Relaxed structures from a DFT study of these cases:
- an O vacancy with added N near the interface of amorphous Al2O3 on amorphous InGa3Zn2O8
- an O vacancy near the interface of amorphous Al2O3 on amorphous InGa3Zn2O8

They can include metastable forms and reference structures, such as a clean host or a free molecule. Learned potentials proposed many of the starting structures, and made any amorphous part.

A periodic cell (Al52Ga30In10NO157Zn20, charge +2, net moment 1 μB), relaxed in r2SCAN:
270
Lattice="11 0 0 0 11 0 0 0 25.3497" pbc="T T T"
Ga 8.316 3.851 0.186
O 7.791 9.363 0.223
O 0.245 9.898 0.27
In 2.469 3.895 0.418
Zn 7.405 0.294 0.676
Zn 3.571 0.683 0.7
O 5.561 7.167 0.7
Ga 9.534 9.108 0.885
Ga 5.499 5.211 0.968
Ga 3.431 7.321 0.997
O 8.903 5.427 1.11
O 5.736 3.185 1.205
O 3.642 5.449 1.164
In 10.934 6.189 1.215
O 1.492 7.716 1.193
O 8.97 2.794 1.57
Zn 10.905 2.868 1.645
O 0.345 0.991 1.736
O 2.942 2.291 1.688
O 3.268 10.13 1.787
Zn 1.43 9.682 1.857
O 8.93 10.551 2.117
O 6.204 0.357 2.232
O 0.727 4.464 2.299
O 9.801 7.801 2.279
Ga 5.996 2.118 2.631
Zn 8.231 6.431 2.651
O 5.969 5.497 2.811
O 3.919 7.803 2.79
Ga 10.248 0.392 3.092
O 7.208 7.986 3.114
Zn 8.664 3.749 3.159
Ga 5.587 7.261 3.397
Ga 2.77 2.003 3.46
O 0.337 9.839 3.541
Ga 3.858 9.874 3.486
In 7.26 9.999 3.454
O 0.87 6.727 3.849
O 7.273 2.545 3.885
O 4.592 2.572 3.873
Zn 4.714 4.609 3.926
Ga 10.643 8.085 3.895
Ga 1.175 4.822 4.039
O 2.916 0.373 4.234
O 8.708 5.296 4.208
O 9.998 1.83 4.26
Zn 2.721 7.126 4.268
O 5.415 9.696 4.446
O 1.691 2.937 4.592
O 3.017 5.212 4.627
O 8.59 10.705 4.931
O 2.94 8.87 5.031
Zn 1.539 10.266 5.008
Ga 8.273 1.567 5.114
O 5.186 7.125 5.245
Ga 5.365 2.454 5.572
O 10.102 8.145 5.617
O 5.831 4.24 5.682
Zn 10.784 2.838 5.789
O 0.427 4.726 5.785
O 6.58 1.159 5.985
Ga 4.585 8.769 5.979
In 7.82 4.986 6.067
O 8.725 2.917 6.415
In 2.38 4.02 6.481
Zn 10.775 6.435 6.534
Zn 4.84 5.817 6.599
In 9.098 9.616 6.677
O 3.916 2.333 6.788
O 0.999 10.531 6.779
O 4.466 10.425 6.986
Zn 2.325 0.882 7.169
Ga 6.255 10.849 7.24
O 9.137 5.884 7.333
O 7.099 9.229 7.257
O 1.098 2.485 7.398
O 1.356 7.194 7.379
Ga 1.015 8.927 7.712
O 3.472 5.163 7.756
O 6.409 5.825 7.792
O 4.339 8.009 7.809
O 9.054 0.357 7.979
In 8.171 2.261 8.36
O 10.252 8.997 8.39
Ga 4.537 1.972 8.522
O 6.226 1.211 8.587
Zn 2.821 6.779 8.671
Ga 3.965 9.755 8.718
In 6.27 7.81 8.792
O 3.283 0.721 8.969
Ga 0.529 2.705 9.142
Zn 8.964 5.246 9.099
O 2.198 9.32 9.06
O 9.835 3.332 9.317
Ga 5.807 4.826 9.262
O 7.418 3.932 9.541
Ga 9.727 0.006 9.686
O 4.644 3.377 9.667
O 5.557 9.702 9.696
Ga 9.667 7.994 9.819
O 7.958 7.334 9.882
O 0.317 1.012 9.975
O 1.684 3.899 10.013
O 5.099 6.321 10.068
O 10.297 6.31 10.164
Zn 1.873 10.916 10.195
Zn 6.497 0.253 10.448
O 8.326 1.108 10.428
O 2.318 6.915 10.672
Ga 3.268 3.428 10.896
O 9.825 9.553 10.869
In 0.85 5.472 11.152
In 8.834 2.962 11.305
O 2.907 9.938 11.49
O 2.702 1.832 11.639
Zn 7.935 6.623 11.737
Ga 4.54 6.461 11.821
O 5.598 1.141 11.933
Ga 2.263 8.31 11.947
Zn 3.953 0.306 12.147
O 10.769 3.203 12.06
O 3.754 4.721 12.103
O 8.351 4.772 12.184
Ga 0.947 1.758 12.306
O 6.171 7.048 12.471
N 0.475 10.933 12.742
Ga 10.048 9.338 12.767
O 8.565 8.126 12.926
O 0.615 8.15 12.888
O 3.581 7.549 13.002
O 0.513 5.452 13.192
Ga 6.479 1.693 13.439
O 8.341 1.684 13.406
O 6.288 3.553 13.607
Ga 6.801 8.379 13.62
O 1.468 10.69 13.603
Zn 4.418 4.104 13.781
Al 7.868 4.367 13.815
Al 0.037 3.887 13.869
O 6.479 10.161 13.874
O 1.155 2.499 13.962
Al 0.614 6.903 14.178
O 9.682 10.093 14.479
O 9.408 3.917 14.623
Ga 9.264 0.879 14.846
O 7.485 5.757 14.82
Al 3.715 7.497 14.84
O 4.258 5.711 14.967
O 5.546 1.429 15.108
O 2.058 6.703 15.115
O 3.325 9.279 15.134
O 5.803 7.701 15.162
O 10.285 7.226 15.273
Al 1.927 10.354 15.284
O 3.321 3.395 15.368
Al 6.339 10.869 15.453
Al 1.425 2.424 15.738
O 0.815 4.211 15.666
Al 2.522 5.054 15.741
Al 5.866 5.895 15.696
O 10.461 1.858 15.945
Al 8.741 6.521 15.859
Al 9.95 8.957 15.856
O 2.282 0.907 15.986
O 7.944 0.325 16.073
Al 4.78 2.712 16.176
O 8.309 8.262 16.177
O 0.601 9.582 16.156
Al 9.721 3.499 16.426
O 5.81 4.17 16.469
O 5.668 9.799 16.633
Al 6.636 8.277 16.823
Al 4.021 9.289 16.813
O 8.054 2.824 17.029
O 8.976 5.133 16.95
O 3.992 7.555 16.953
O 6.744 6.412 17.223
Al 7.301 4.393 17.417
O 2.564 5.226 17.5
Al 7.937 1.184 17.634
O 2.828 10.166 17.623
O 4.326 1.931 17.651
O 1.566 2.55 17.702
Al 2.688 1.002 17.904
Al 1.099 9.57 17.9
Al 2.854 6.875 18.116
O 10.358 3.451 18.188
O 1.438 7.888 18.259
O 10.274 9.091 18.315
O 6.516 0.575 18.43
Al 1.248 4.295 18.358
O 9.398 0.814 18.536
Al 10.957 1.787 18.543
O 0.93 0.225 18.598
O 0.176 5.692 18.616
O 6.914 8.538 18.555
Al 9.517 5.023 18.988
Al 7.302 6.827 19.001
Al 10.792 7.406 19.018
O 7.539 4.751 19.123
O 9.044 6.816 19.097
Al 5.13 1.52 19.237
Al 9.504 10.26 19.428
O 4.676 9.329 19.575
Al 6.384 9.994 19.56
O 3.394 0.916 19.659
O 3.519 6.723 19.723
O 5.987 2.864 20.148
O 1.975 4.21 20.051
O 6.001 6.42 20.131
O 0.522 1.917 20.25
O 8.014 10.184 20.295
Al 1.029 0.171 20.508
Al 6.17 4.662 20.548
Al 4.906 7.812 20.573
O 2.108 9.728 20.587
O 5.662 0.418 20.686
O 9.834 4.663 20.703
O 0.204 7.46 20.735
Al 3.798 10.447 20.683
Al 3.001 5.471 20.827
O 10.487 10.359 20.842
Al 1.387 3.017 21.25
O 4.421 4.576 21.401
O 6.288 8.708 21.417
Al 6.596 1.758 21.501
Al 1.75 8.139 21.544
Al 0.104 5.784 21.584
O 3.632 8.185 21.847
O 8.278 2.317 21.95
O 1.87 6.239 21.927
Al 7.669 9.595 21.927
O 7.223 4.848 22.039
Al 8.883 4.148 22.128
O 1.059 0.424 22.306
O 2.753 2.423 22.254
O 0.524 3.996 22.393
O 3.929 10.887 22.512
Al 10.677 10.187 22.631
Al 4.178 3.373 22.675
O 9.143 9.043 22.746
O 9.843 5.979 22.826
O 7.145 0.112 22.871
O 5.657 2.423 22.864
O 0.872 8.831 23.049
Al 2.534 0.817 23.072
Al 6.607 5.747 23.442
O 5.044 6.391 23.39
Al 8.509 1.402 23.479
Al 4.234 7.898 23.457
Al 5.41 10.8 23.52
Al 9.293 7.447 23.55
O 9.988 0.482 23.901
O 9.292 3.662 23.904
O 7.609 7.104 24.015
Al 0.052 3.978 24.052
O 5.441 9.117 24.077
O 4.061 3.468 24.435
O 2.934 8.018 24.64
O 2.136 0.542 24.729
Al 5.712 2.587 24.774
O 6.649 4.566 24.821
Al 1.103 8.383 24.782
O 5.164 0.83 24.937
O 7.53 1.927 24.878
O 0.927 5.176 24.988
O 10.303 7.704 24.989
Al 6.601 8.176 25.043
O 0.556 2.607 25.059
Al 0.419 0.758 25.222

A periodic cell (Al52Ga30In10NO157Zn20, charge +1), relaxed in r2SCAN:
270
Lattice="11 0 0 0 11 0 0 0 25.3497" pbc="T T T"
O 7.822 9.371 0.189
Ga 8.292 3.893 0.272
O 0.257 9.908 0.281
In 2.48 3.909 0.449
Zn 7.499 0.316 0.638
O 5.529 7.202 0.63
Zn 3.577 0.662 0.692
Ga 9.551 9.106 0.896
Ga 5.511 5.257 0.955
Ga 3.43 7.356 1.007
O 8.931 5.481 1.056
O 5.79 3.217 1.197
O 3.654 5.471 1.171
In 10.959 6.206 1.211
O 1.5 7.735 1.185
O 8.956 2.833 1.637
O 2.937 2.27 1.655
Zn 10.899 2.85 1.725
O 3.269 10.067 1.718
O 0.31 0.973 1.828
Zn 1.405 9.719 1.907
O 8.962 10.582 2.042
O 6.237 0.38 2.152
O 0.759 4.473 2.273
O 9.837 7.802 2.282
Ga 6.072 2.129 2.615
Zn 8.252 6.365 2.68
O 6.016 5.562 2.771
O 3.937 7.796 2.801
O 7.261 7.986 3.035
Ga 10.187 0.348 3.227
Ga 2.817 2.013 3.442
Zn 8.722 3.601 3.362
Ga 5.633 7.326 3.425
Ga 3.86 9.838 3.431
In 7.281 10.014 3.364
O 0.362 9.826 3.603
O 4.62 2.623 3.785
O 0.928 6.746 3.824
Zn 4.744 4.649 3.853
Ga 10.668 8.072 3.914
O 7.268 2.469 3.98
Ga 1.226 4.845 4.01
O 2.925 0.344 4.132
O 8.76 5.268 4.24
Zn 2.759 7.154 4.314
O 5.449 9.619 4.316
O 9.941 1.879 4.36
O 1.713 2.958 4.533
O 3.062 5.235 4.6
O 8.736 10.63 4.736
O 2.998 8.895 5.074
Zn 1.634 10.317 5.082
O 5.247 7.148 5.262
Ga 8.291 1.425 5.372
Ga 5.516 2.52 5.441
O 5.9 4.337 5.57
O 10.04 8.002 5.61
O 6.482 1.044 5.835
Zn 10.661 2.994 5.825
O 0.476 4.761 5.755
Ga 4.704 8.82 5.964
In 7.835 5.047 6.116
In 2.444 3.931 6.397
O 8.665 3.024 6.504
O 4.07 2.527 6.641
Zn 4.838 5.784 6.555
Zn 10.761 6.381 6.576
In 9.125 9.563 6.616
O 0.618 10.37 6.668
O 4.665 10.412 6.977
O 7.117 9.098 7.204
O 8.503 0.481 7.311
Ga 6.492 10.87 7.277
O 0.996 2.597 7.413
O 9.171 5.813 7.464
Zn 1.588 0.71 7.617
O 1.239 7.158 7.571
O 3.435 5.165 7.704
O 6.386 5.808 7.801
O 4.314 8 7.797
Ga 0.857 8.887 7.815
Ga 4.491 2.002 8.326
In 8.137 2.25 8.442
O 10.105 9.04 8.482
O 6.166 1.259 8.6
Zn 2.882 6.804 8.596
Ga 3.973 9.772 8.601
O 3.196 0.824 8.774
In 6.265 7.801 8.767
O 2.162 9.518 8.913
Ga 0.477 2.777 9.173
Ga 5.743 4.796 9.248
Zn 8.89 5.233 9.236
O 0.429 0.88 9.465
O 9.787 3.273 9.566
O 4.543 3.362 9.604
O 7.357 3.93 9.599
O 5.527 9.68 9.652
Ga 9.575 8.037 9.912
O 5.03 6.303 10.04
O 7.888 7.331 9.997
Zn 2.103 0.099 10.248
O 1.52 3.9 10.222
O 8.274 0.966 10.321
O 10.221 6.348 10.318
Zn 6.327 0.247 10.435
Ga 9.989 0.168 10.446
O 2.373 7.075 10.694
Ga 3.219 3.403 10.871
O 9.958 9.454 11.117
In 0.936 5.691 11.152
O 3.077 9.906 11.354
In 8.861 2.736 11.487
O 2.706 1.776 11.571
Zn 7.934 6.44 11.797
Ga 4.476 6.488 11.781
O 5.481 1.037 12.008
N 10.502 1.256 11.984
Ga 2.295 8.441 12.014
O 3.582 4.767 12.066
O 8.493 4.612 12.274
O 6.146 6.919 12.481
Zn 3.854 0.176 12.553
Ga 1.259 1.447 12.707
O 3.591 7.576 13.046
O 8.548 7.942 13.04
O 0.682 8.334 13.05
Ga 9.893 9.253 13.03
O 10.069 0.375 13.076
O 0.503 5.549 13.212
Ga 6.271 1.847 13.415
O 2.062 0.025 13.535
O 8.113 2.161 13.581
O 6.081 3.682 13.572
Ga 6.774 8.261 13.618
Zn 4.244 4.188 13.751
O 6.528 10.054 13.823
O 1.07 2.745 13.94
Al 7.866 4.119 13.87
Al 0.133 4.183 14.231
Al 0.701 7.019 14.249
Ga 9.385 0.808 14.822
O 9.49 4.049 14.775
O 7.498 5.606 14.836
O 9.63 9.893 14.775
Al 3.791 7.531 14.892
O 4.254 5.707 15.033
O 5.471 1.368 15.076
O 2.125 6.752 15.181
O 5.825 7.617 15.173
O 3.468 9.323 15.163
Al 2.071 10.43 15.194
O 3.295 3.396 15.405
O 10.387 7.146 15.388
Al 6.386 10.831 15.363
Al 5.901 5.806 15.681
Al 1.474 2.501 15.796
O 0.943 4.324 15.814
Al 2.633 5.128 15.846
Al 8.811 6.399 15.79
O 7.935 0.437 15.978
O 2.277 0.96 16.034
O 10.493 1.905 15.964
O 0.782 9.548 16.08
Al 4.771 2.672 16.166
O 8.343 8.072 16.248
Al 10.037 8.845 16.152
Al 9.625 3.449 16.538
O 5.806 4.1 16.465
O 5.789 9.76 16.592
Al 6.672 8.185 16.833
Al 4.129 9.333 16.857
O 8.942 5.12 17.036
O 4.025 7.603 17.003
O 8.004 2.829 17.105
O 6.647 6.319 17.283
Al 7.243 4.417 17.481
Al 7.914 1.156 17.608
O 2.646 5.266 17.598
O 2.938 10.226 17.649
O 4.351 1.936 17.672
O 1.59 2.591 17.741
Al 1.234 9.604 17.82
Al 2.721 1.04 17.931
O 10.257 9.083 18.116
O 10.351 3.443 18.224
Al 2.903 6.931 18.176
O 1.464 7.934 18.291
O 6.518 0.538 18.422
Al 1.274 4.33 18.377
O 9.414 0.788 18.465
Al 10.971 1.783 18.532
O 0.95 0.216 18.565
O 0.177 5.712 18.553
O 6.919 8.496 18.562
Al 9.52 5.048 18.981
Al 7.303 6.8 19.045
Al 10.819 7.402 19.01
O 9.059 6.844 19.14
O 7.546 4.762 19.183
Al 5.163 1.513 19.26
Al 9.523 10.244 19.362
O 4.674 9.312 19.561
Al 6.396 9.948 19.581
O 3.391 0.945 19.685
O 3.513 6.747 19.791
O 1.937 4.243 20.092
O 0.532 1.902 20.233
O 6.029 2.833 20.181
O 5.994 6.404 20.172
O 8.05 10.199 20.262
Al 1.062 0.159 20.479
Al 6.176 4.636 20.586
Al 4.918 7.812 20.6
O 2.142 9.732 20.581
O 5.652 0.393 20.67
O 9.88 4.697 20.689
O 0.244 7.454 20.723
Al 3.83 10.46 20.686
O 10.53 10.303 20.769
Al 3.004 5.473 20.872
Al 1.366 3.008 21.263
O 6.329 8.738 21.35
O 4.417 4.546 21.398
Al 6.643 1.692 21.566
Al 0.124 5.792 21.604
Al 1.779 8.16 21.556
O 8.325 2.361 21.94
O 3.651 8.223 21.867
Al 7.68 9.652 21.919
O 1.877 6.247 21.977
Al 8.918 4.205 22.115
O 7.247 4.864 22.053
O 1.05 0.436 22.269
O 2.735 2.437 22.276
O 0.486 3.97 22.415
O 3.92 10.912 22.51
Al 10.679 10.213 22.608
Al 4.182 3.362 22.689
O 9.155 9.076 22.729
O 7.084 0.149 22.797
O 9.822 5.967 22.827
O 5.675 2.445 22.871
O 0.879 8.859 23.04
Al 2.514 0.818 23.073
O 5.051 6.403 23.316
Al 6.616 5.774 23.436
Al 9.297 7.47 23.543
Al 4.245 7.907 23.474
Al 5.408 10.826 23.512
Al 8.708 1.702 23.558
O 10.026 0.543 23.911
O 9.302 3.581 23.92
O 7.61 7.141 23.984
O 5.457 9.136 24.047
Al 0.07 3.952 24.091
O 4.072 3.492 24.444
O 2.935 8.029 24.632
O 2.116 0.55 24.727
Al 5.719 2.593 24.781
O 6.672 4.618 24.822
Al 1.116 8.415 24.786
O 5.151 0.853 24.92
O 7.546 1.963 24.885
O 0.942 5.178 24.975
O 10.324 7.721 24.966
Al 6.614 8.21 25.029
O 0.542 2.603 25.125
Al 0.422 0.759 25.292

A periodic cell (Al52Ga30In10NO157Zn20, net moment 1 μB), relaxed in r2SCAN:
270
Lattice="11 0 0 0 11 0 0 0 25.3497" pbc="T T T"
Ga 8.323 3.892 0.238
O 7.848 9.366 0.202
O 0.286 9.9 0.274
In 2.513 3.906 0.424
Zn 7.526 0.318 0.643
O 5.569 7.191 0.648
Zn 3.608 0.638 0.704
Ga 9.582 9.098 0.894
Ga 5.531 5.248 0.967
O 8.938 5.476 1.05
Ga 3.454 7.356 1.023
O 3.674 5.47 1.148
O 5.793 3.207 1.194
In 10.971 6.202 1.2
O 1.518 7.724 1.181
O 2.983 2.274 1.646
O 9.033 2.808 1.552
Zn 10.969 2.856 1.693
O 3.318 10.036 1.723
O 0.372 0.976 1.781
Zn 1.452 9.703 1.9
O 6.26 0.357 2.143
O 8.994 10.561 2.071
O 0.775 4.493 2.268
O 9.859 7.793 2.279
Ga 6.026 2.099 2.608
Zn 8.271 6.367 2.678
O 6.004 5.534 2.796
O 3.945 7.774 2.822
O 7.263 7.961 3.068
Ga 10.265 0.354 3.171
Zn 8.773 3.578 3.261
Ga 2.803 1.996 3.428
In 7.298 9.991 3.376
Ga 5.632 7.295 3.455
Ga 3.871 9.799 3.463
O 0.4 9.838 3.589
O 4.617 2.562 3.828
O 7.294 2.46 3.881
Zn 4.753 4.595 3.882
O 0.969 6.77 3.871
Ga 10.701 8.092 3.907
Ga 1.238 4.856 4.011
O 2.918 0.327 4.098
O 9.956 1.867 4.247
O 8.754 5.209 4.187
O 5.475 9.643 4.341
Zn 2.808 7.148 4.432
O 1.697 2.947 4.501
O 3.068 5.203 4.608
O 8.675 10.658 4.82
O 3.061 8.914 5.103
Zn 1.68 10.318 5.124
Ga 8.224 1.467 5.192
O 5.195 7.132 5.276
Ga 5.396 2.428 5.547
O 5.868 4.241 5.592
O 9.983 8.023 5.558
O 0.442 4.728 5.723
Zn 10.729 2.888 5.763
O 6.523 1.081 5.956
In 7.811 4.937 6.039
Ga 4.819 8.862 6.041
O 8.706 2.874 6.43
In 2.404 3.925 6.427
Zn 10.735 6.379 6.492
Zn 4.826 5.756 6.559
In 8.941 9.469 6.62
O 3.971 2.462 6.718
O 0.612 10.368 6.652
O 6.845 8.981 6.992
O 4.571 10.477 7.042
O 1.014 2.545 7.338
O 9.085 5.873 7.299
O 1.248 7.149 7.441
Ga 6.411 10.833 7.44
O 8.312 0.165 7.73
Zn 1.531 0.656 7.729
O 3.412 5.179 7.685
Ga 0.801 8.854 7.747
O 6.352 5.756 7.802
O 4.217 8.044 7.887
Ga 4.399 1.954 8.421
In 8.163 2.168 8.378
O 10.044 8.902 8.387
Zn 2.792 6.767 8.626
O 6.128 1.347 8.662
Ga 3.88 9.818 8.7
In 6.162 7.77 8.754
O 2.019 9.51 8.946
O 3.117 0.774 8.965
Ga 0.455 2.815 9.105
Zn 8.85 5.316 9.074
O 9.759 3.416 9.223
O 0.162 0.959 9.292
Ga 5.729 4.773 9.268
O 5.643 9.794 9.505
O 4.547 3.366 9.617
O 7.374 3.936 9.589
O 7.827 7.257 9.898
Ga 9.511 7.987 9.852
O 1.675 3.913 9.958
O 5.039 6.282 10.074
O 10.212 6.332 10.223
Zn 6.403 0.335 10.434
Zn 1.833 10.927 10.396
Ga 9.925 0.187 10.505
O 8.358 1.188 10.471
O 2.313 6.908 10.727
Ga 3.227 3.406 10.885
O 9.588 9.423 11.074
In 8.79 3.166 11.197
In 0.781 5.433 11.157
O 3.195 9.761 11.256
N 0.357 0.374 11.709
O 2.886 1.847 11.74
Zn 7.658 6.555 11.729
Ga 4.313 6.488 11.77
O 10.705 3.532 11.902
O 5.602 0.981 12.044
Ga 2.244 8.381 11.953
O 3.669 4.721 12.106
O 8.158 4.787 12.269
Zn 3.956 0.096 12.436
O 5.95 7.138 12.447
Ga 1.462 1.369 12.821
Ga 9.833 9.027 12.9
O 0.61 8.261 12.971
O 3.419 7.517 13.107
O 8.421 7.875 13.106
O 0.638 5.516 13.279
Ga 6.44 1.674 13.489
O 8.304 1.82 13.55
Al 10.934 3.932 13.611
O 2.338 10.943 13.605
O 6.195 3.517 13.704
Ga 6.665 8.331 13.668
Zn 4.347 4.13 13.774
Al 7.825 4.259 13.895
O 1.046 2.624 14.031
O 6.523 10.12 13.96
Al 0.726 6.965 14.246
O 9.786 10.124 14.417
O 9.476 4.009 14.62
Ga 9.295 0.915 14.862
O 7.46 5.679 14.888
Al 3.733 7.486 14.927
O 4.246 5.697 15.032
O 5.572 1.389 15.199
O 5.798 7.653 15.226
O 2.075 6.73 15.301
O 10.345 7.294 15.275
O 3.466 9.23 15.297
Al 2.173 10.429 15.267
O 3.301 3.399 15.407
Al 6.398 10.848 15.53
Al 1.39 2.468 15.828
Al 2.535 5.055 15.845
Al 5.855 5.861 15.766
Al 8.791 6.534 15.775
Al 10.028 9.011 15.944
O 10.494 1.875 15.984
O 0.822 4.22 15.996
O 8.03 0.298 16.109
O 2.293 0.979 16.072
O 0.731 9.653 16.058
Al 4.788 2.716 16.198
O 8.347 8.263 16.153
Al 9.868 3.597 16.418
O 5.819 4.158 16.542
O 5.754 9.768 16.71
O 9.043 5.196 16.95
Al 6.702 8.241 16.852
O 8.13 2.871 16.98
Al 4.119 9.255 16.992
O 4.089 7.524 17.101
O 6.772 6.396 17.268
Al 7.367 4.424 17.402
Al 7.99 1.244 17.626
O 2.665 5.221 17.599
O 4.349 1.967 17.695
O 2.894 10.22 17.652
O 1.586 2.543 17.812
Al 1.171 9.619 17.817
Al 2.725 1.045 17.945
O 10.277 9.123 18.145
O 10.375 3.478 18.237
Al 2.876 6.88 18.178
Al 1.252 4.315 18.316
O 1.475 7.946 18.255
O 6.568 0.619 18.415
O 9.432 0.852 18.547
O 0.937 0.212 18.612
Al 10.985 1.812 18.581
O 0.215 5.739 18.571
O 6.986 8.525 18.58
Al 9.565 5.059 18.975
Al 7.344 6.813 19.029
Al 10.835 7.432 18.993
O 7.602 4.76 19.126
O 9.091 6.852 19.136
Al 5.182 1.536 19.252
Al 9.55 10.274 19.378
O 4.703 9.32 19.525
Al 6.431 9.982 19.558
O 3.415 0.939 19.693
O 3.509 6.756 19.797
O 1.943 4.248 20.075
O 6.016 6.401 20.132
O 6.058 2.843 20.185
O 0.532 1.897 20.287
O 8.069 10.223 20.274
Al 1.073 0.153 20.499
Al 6.206 4.639 20.553
Al 4.936 7.811 20.573
O 2.167 9.73 20.594
O 5.677 0.396 20.653
O 9.897 4.706 20.689
O 0.27 7.463 20.714
Al 3.853 10.457 20.678
O 10.54 10.302 20.801
Al 3.012 5.465 20.858
Al 1.398 3.023 21.252
O 6.342 8.731 21.345
O 4.439 4.552 21.383
Al 1.806 8.153 21.548
Al 6.667 1.69 21.555
Al 0.148 5.799 21.588
O 8.345 2.359 21.935
O 3.686 8.226 21.86
Al 7.695 9.645 21.912
O 7.268 4.87 22.034
O 1.901 6.25 21.976
Al 8.938 4.203 22.102
O 1.08 0.409 22.297
O 2.761 2.433 22.267
O 0.522 3.986 22.404
O 3.957 10.91 22.505
Al 10.701 10.196 22.618
Al 4.21 3.361 22.669
O 9.165 9.068 22.738
O 7.107 0.144 22.794
O 9.848 5.967 22.824
O 5.698 2.44 22.862
O 0.898 8.837 23.042
Al 2.551 0.814 23.07
O 5.072 6.398 23.327
Al 6.635 5.766 23.43
Al 8.726 1.69 23.548
Al 9.318 7.463 23.542
Al 4.271 7.905 23.469
Al 5.436 10.82 23.514
O 10.045 0.537 23.916
O 9.331 3.577 23.902
O 7.632 7.129 23.989
Al 0.1 3.956 24.073
O 5.486 9.13 24.053
O 4.097 3.491 24.424
O 2.968 8.028 24.637
O 2.163 0.534 24.726
Al 5.738 2.591 24.771
O 6.69 4.602 24.814
Al 1.145 8.402 24.783
O 5.171 0.851 24.917
O 7.561 1.955 24.87
O 0.96 5.178 24.97
O 10.341 7.714 24.966
Al 6.641 8.201 25.037
O 0.6 2.6 25.087
Al 0.463 0.752 25.264
